Relaxed surfaces of HfSe2As2 (R-3m)

Miller indices refer to the conventional cell with roughly a = 3.7 Å, c = 33.1 Å. A slab's termination, or an adsorbate's site, needn't be the most stable one. Unless it was free, the lattice is the bulk crystal's, which may come from another functional.

A (0001) slab (2 As, 1 Hf and 2 Se atoms), relaxed in r2SCAN+rVV10 with the first atom held:
5
Lattice="3.6806 0 0 -1.8403 3.1875 0 0 0 22.7216" pbc="T T F"
Se 1.84 1.062 10.683
Se 0 0 7.5
Hf 0 2.125 9.089
As 0 2.125 13.879
As 1.84 1.062 15.223
